Relaxed structures: I4/mcm Nb5Si3(110) on Pm-3m ScAl3(111)

4 cells of Nb5Si3(110) on 5 of ScAl3(111), with [001] along [1-21]; the film is strained by +1.7% and −1.1% in the plane and +0.0% along its normal. The learned potential PET-MAD placed the film on the substrate, for up to three pairs of terminations. DFT then relaxed up to 6 Å on each side of the interface, with the rest of the substrate held and the rest of the film rigid, and the same atoms of each slab alone.

The interface (75 Al, 80 Nb, 25 Sc and 48 Si atoms), relaxed in r2SCAN+rVV10:
228
Lattice="0 9.9926 0 -14.423 -4.9963 0 0 0 38.4" pbc="T T F"
Al -12.965 -4.149 7.113
Al -11.54 -1.688 7.114
Al -5.771 -1.688 7.114
Al -13.001 0.847 7.115
Al -10.08 0.848 7.113
Al -7.231 0.847 7.115
Al -4.311 0.848 7.113
Al -1.462 0.847 7.115
Al -8.656 3.308 7.114
Al -2.887 3.308 7.114
Al -10.116 5.843 7.115
Al -7.195 5.844 7.113
Al -4.347 5.843 7.115
Al -1.426 5.844 7.113
Al -0.002 8.304 7.114
Sc -8.659 -1.661 7.2
Sc -11.543 3.335 7.2
Sc -5.774 3.335 7.2
Sc -0.005 3.335 7.2
Sc -2.889 8.331 7.2
Al -12.972 -2.502 9.515
Al -10.109 -2.502 9.515
Al -8.657 0.013 9.514
Al -2.888 0.013 9.514
Al -12.994 2.494 9.515
Al -10.088 2.494 9.515
Al -7.224 2.494 9.515
Al -4.318 2.494 9.515
Al -1.455 2.494 9.515
Al -11.541 5.01 9.514
Al -5.772 5.01 9.514
Al -0.003 5.01 9.514
Al -7.203 7.49 9.515
Al -4.34 7.49 9.515
Al -1.434 7.49 9.515
Sc -11.541 0.001 9.577
Sc -5.772 0.001 9.577
Sc -0.003 0.001 9.577
Sc -8.657 4.997 9.577
Sc -2.888 4.997 9.577
Sc -11.538 -3.331 11.894
Al -12.981 -0.833 11.894
Al -10.096 -0.833 11.894
Al -7.212 -0.833 11.894
Al -4.327 -0.833 11.894
Al -11.538 1.665 11.894
Sc -8.654 1.665 11.894
Al -5.769 1.665 11.894
Sc -2.885 1.665 11.894
Al 0 1.665 11.894
Al -12.981 4.164 11.894
Al -10.096 4.164 11.894
Al -7.212 4.164 11.894
Al -4.327 4.164 11.894
Al -1.442 4.164 11.894
Al -8.654 6.662 11.894
Sc -5.769 6.662 11.894
Al -2.885 6.662 11.894
Sc 0 6.662 11.894
Al -1.442 9.16 11.894
Al -12.959 -4.163 14.177
Al -5.768 -1.704 14.175
Al -12.94 0.818 14.248
Al -7.234 0.831 14.182
Al -4.278 0.822 14.17
Al -1.493 0.824 14.175
Al -7.249 5.812 14.248
Al -4.309 5.799 14.221
Al -1.462 5.796 14.217
Al -0.002 8.287 14.175
Al -11.507 -1.585 14.283
Sc -8.667 -1.62 14.274
Sc -5.766 3.286 14.293
Al -2.883 3.299 14.27
Sc -0.007 3.285 14.292
Sc -11.527 3.377 14.274
Al -8.686 3.411 14.285
Al -10.09 0.882 14.383
Al -10.104 5.879 14.388
Sc -2.887 8.28 14.465
Sc -5.679 0.012 16.324
Sc -0.083 0.009 16.323
Al -12.798 -2.607 16.465
Al -7.252 -2.441 16.456
Al -7.397 2.385 16.466
Al -12.938 2.554 16.458
Al -5.616 5.063 16.512
Al -0.15 5.059 16.512
Sc -2.882 5.012 16.578
Al -10.058 -2.476 16.757
Al -2.882 0.08 16.805
Al -10.135 2.523 16.757
Sc -11.595 0.013 16.927
Sc -8.594 5.011 16.924
Al -8.576 -0.046 17.195
Al -11.608 4.951 17.195
Al -4.325 7.572 17.244
Al -4.412 2.519 17.257
Al -1.353 2.516 17.252
Al -1.437 7.574 17.251
Si -13.671 -3.762 18.477
Si -13.597 -1.221 18.464
Si -6.513 -1.222 18.477
Si -6.519 1.235 18.48
Si -13.623 1.254 18.488
Si -13.674 3.774 18.48
Si -6.591 3.773 18.462
Si -6.567 6.25 18.489
Nb -4.392 4.997 19.246
Nb -1.376 4.999 19.244
Nb -11.503 -2.524 19.253
Nb -8.653 -2.481 19.329
Nb -4.338 0.024 19.257
Nb -1.426 0.023 19.259
Nb -11.536 2.509 19.33
Nb -8.685 2.473 19.255
Si -10.088 -0.007 19.468
Si -2.883 2.525 19.475
Si -10.101 4.991 19.467
Si -2.883 7.489 19.466
Nb -5.448 2.518 20.448
Nb -0.318 2.519 20.447
Nb -12.617 -0.001 20.48
Nb -7.526 0.006 20.512
Nb -12.662 5.006 20.51
Nb -7.571 4.991 20.479
Nb -5.444 7.505 20.465
Nb -0.321 7.502 20.466
Si -12.443 -2.493 21.839
Nb -10.097 1.254 21.849
Nb -2.882 1.261 21.85
Si -7.744 2.501 21.841
Nb -2.884 3.752 21.831
Si -5.243 5.006 21.832
Si -0.525 5.006 21.831
Nb -10.091 6.25 21.849
Nb -2.884 6.26 21.824
Nb -2.881 8.75 21.841
Si -7.736 -2.492 21.86
Nb -10.096 -1.243 21.851
Si -5.238 0.013 21.851
Si -0.524 0.015 21.851
Si -12.455 2.508 21.861
Nb -10.093 3.753 21.85
Nb -12.678 0.006 23.296
Nb -7.514 0.013 23.306
Nb -5.47 2.504 23.287
Nb -0.294 2.504 23.286
Nb -12.673 5.008 23.308
Nb -7.511 5.003 23.298
Nb -5.467 7.504 23.286
Nb -0.299 7.505 23.288
Si -10.094 0.007 24.192
Si -2.882 2.505 24.192
Si -10.094 5.003 24.192
Si -2.882 7.501 24.192
Nb -11.574 -2.49 24.392
Nb -8.615 -2.494 24.391
Nb -4.362 0.008 24.392
Nb -1.403 0.005 24.391
Nb -11.574 2.506 24.392
Nb -8.615 2.503 24.391
Nb -4.362 5.004 24.392
Nb -1.403 5.001 24.391
Si -13.7 -3.737 25.396
Si -13.7 -1.238 25.396
Si -6.489 -1.239 25.396
Si -13.7 1.259 25.396
Si -6.489 1.26 25.396
Si -13.7 3.758 25.396
Si -6.489 3.757 25.396
Si -6.489 6.256 25.396
Nb -11.575 0.007 26.4
Nb -8.614 0.005 26.403
Nb -4.364 2.506 26.4
Nb -1.403 2.503 26.403
Nb -11.575 5.004 26.4
Nb -8.614 5.001 26.403
Nb -4.364 7.502 26.4
Nb -1.403 7.499 26.403
Si -10.094 -2.494 26.597
Si -2.883 0.005 26.597
Si -10.094 2.503 26.597
Si -2.883 5.001 26.597
Nb -12.674 -2.489 27.502
Nb -7.519 -2.492 27.501
Nb -5.462 0.009 27.502
Nb -0.307 0.006 27.501
Nb -12.674 2.507 27.502
Nb -7.519 2.505 27.501
Nb -5.462 5.006 27.502
Nb -0.307 5.003 27.501
Nb -10.097 -1.246 28.932
Si -12.456 0.007 28.931
Si -7.737 0.002 28.932
Nb -10.095 1.255 28.935
Nb -2.885 1.252 28.932
Si -5.244 2.505 28.931
Si -0.525 2.5 28.932
Nb -10.097 3.75 28.932
Nb -2.884 3.753 28.935
Si -12.456 5.003 28.931
Si -7.737 4.998 28.932
Nb -2.885 6.248 28.932
Nb -10.095 6.251 28.935
Si -5.244 7.501 28.931
Si -0.525 7.496 28.932
Nb -2.884 8.749 28.935
Nb -12.63 -2.492 30.304
Nb -7.557 -2.492 30.306
Nb -5.419 0.006 30.304
Nb -0.345 0.006 30.306
Nb -12.63 2.504 30.304
Nb -7.557 2.504 30.306
Nb -5.419 5.002 30.304
Nb -0.345 5.002 30.306
Nb -11.487 0.006 31.326
Nb -8.702 0.007 31.326
Nb -4.276 2.504 31.326
Nb -1.49 2.505 31.326
Nb -11.487 5.002 31.326
Nb -8.702 5.003 31.326
Nb -4.276 7.5 31.326
Nb -1.49 7.501 31.326
Si -10.091 -2.492 31.356
Si -2.88 0.006 31.356
Si -10.091 2.504 31.356
Si -2.88 5.002 31.356

The strained slab of I4/mcm Nb5Si3(110) alone (80 Nb and 48 Si atoms), relaxed in r2SCAN+rVV10:
128
Lattice="0 9.9926 0 -14.423 -4.9963 0 0 0 26.88" pbc="T T F"
Si -13.702 -3.733 6.916
Si -13.702 -1.234 6.913
Si -6.49 -1.235 6.916
Si -13.702 1.264 6.916
Si -6.491 1.264 6.913
Si -13.702 3.762 6.913
Si -6.49 3.762 6.916
Si -6.491 6.26 6.913
Nb -11.589 -2.483 7.963
Nb -8.604 -2.485 7.963
Si -10.096 0.015 8.005
Nb -4.377 0.015 7.963
Nb -1.392 0.014 7.963
Nb -11.589 2.514 7.963
Nb -8.604 2.512 7.963
Si -2.885 2.513 8.005
Si -10.096 5.011 8.005
Nb -4.377 5.012 7.963
Nb -1.392 5.01 7.963
Si -2.885 7.509 8.005
Nb -12.642 0.013 8.988
Nb -7.551 0.016 8.988
Nb -5.43 2.511 8.988
Nb -0.34 2.514 8.988
Nb -12.642 5.009 8.988
Nb -7.551 5.012 8.988
Nb -5.43 7.507 8.988
Nb -0.34 7.51 8.988
Si -12.477 -2.483 10.425
Si -7.716 -2.484 10.425
Nb -10.097 -1.241 10.429
Si -5.265 0.015 10.425
Si -0.504 0.015 10.425
Nb -10.096 1.27 10.429
Nb -2.885 1.257 10.429
Si -12.477 2.513 10.425
Si -7.716 2.513 10.425
Nb -10.097 3.755 10.429
Nb -2.885 3.768 10.429
Si -5.265 5.011 10.425
Si -0.504 5.011 10.425
Nb -10.096 6.267 10.429
Nb -2.885 6.253 10.429
Nb -2.885 8.765 10.429
Nb -12.678 0.015 11.884
Nb -7.514 0.016 11.884
Nb -5.466 2.513 11.884
Nb -0.302 2.514 11.884
Nb -12.678 5.011 11.884
Nb -7.514 5.012 11.884
Nb -5.466 7.509 11.884
Nb -0.302 7.51 11.884
Si -10.096 0.014 12.771
Si -2.884 2.513 12.771
Si -10.096 5.011 12.771
Si -2.884 7.509 12.771
Nb -11.576 -2.483 12.971
Nb -8.617 -2.486 12.971
Nb -4.365 0.015 12.971
Nb -1.405 0.012 12.971
Nb -11.576 2.514 12.971
Nb -8.617 2.51 12.971
Nb -4.365 5.012 12.971
Nb -1.405 5.008 12.971
Si -13.703 -3.729 13.975
Si -13.702 -1.231 13.975
Si -6.491 -1.231 13.975
Si -13.703 1.267 13.975
Si -6.491 1.267 13.975
Si -13.702 3.765 13.975
Si -6.491 3.765 13.975
Si -6.491 6.263 13.975
Nb -11.577 0.015 14.979
Nb -8.616 0.013 14.982
Nb -4.366 2.513 14.979
Nb -1.405 2.511 14.982
Nb -11.577 5.011 14.979
Nb -8.616 5.009 14.982
Nb -4.366 7.509 14.979
Nb -1.405 7.507 14.982
Si -10.097 -2.486 15.176
Si -2.885 0.012 15.176
Si -10.097 2.51 15.176
Si -2.885 5.008 15.176
Nb -12.676 -2.481 16.081
Nb -7.521 -2.484 16.08
Nb -5.464 0.017 16.081
Nb -0.309 0.014 16.08
Nb -12.676 2.515 16.081
Nb -7.521 2.512 16.08
Nb -5.464 5.013 16.081
Nb -0.309 5.01 16.08
Nb -10.099 -1.238 17.512
Si -12.458 0.014 17.51
Si -7.739 0.009 17.511
Nb -10.097 1.262 17.514
Nb -2.888 1.26 17.512
Si -5.246 2.512 17.51
Si -0.528 2.507 17.511
Nb -10.099 3.758 17.512
Nb -2.886 3.76 17.514
Si -12.458 5.01 17.51
Si -7.739 5.006 17.511
Nb -10.097 6.259 17.514
Nb -2.888 6.256 17.512
Si -5.246 7.509 17.51
Si -0.528 7.504 17.511
Nb -2.886 8.757 17.514
Nb -12.633 -2.485 18.884
Nb -7.559 -2.485 18.886
Nb -5.421 0.013 18.884
Nb -0.347 0.013 18.886
Nb -12.633 2.511 18.884
Nb -7.559 2.511 18.886
Nb -5.421 5.01 18.884
Nb -0.347 5.01 18.886
Si -10.094 -2.485 19.935
Nb -11.489 0.013 19.905
Nb -8.704 0.014 19.906
Si -2.882 0.013 19.935
Si -10.094 2.512 19.935
Nb -4.278 2.511 19.905
Nb -1.492 2.513 19.906
Nb -11.489 5.01 19.905
Nb -8.704 5.011 19.906
Si -2.882 5.01 19.935
Nb -4.278 7.508 19.905
Nb -1.492 7.509 19.906
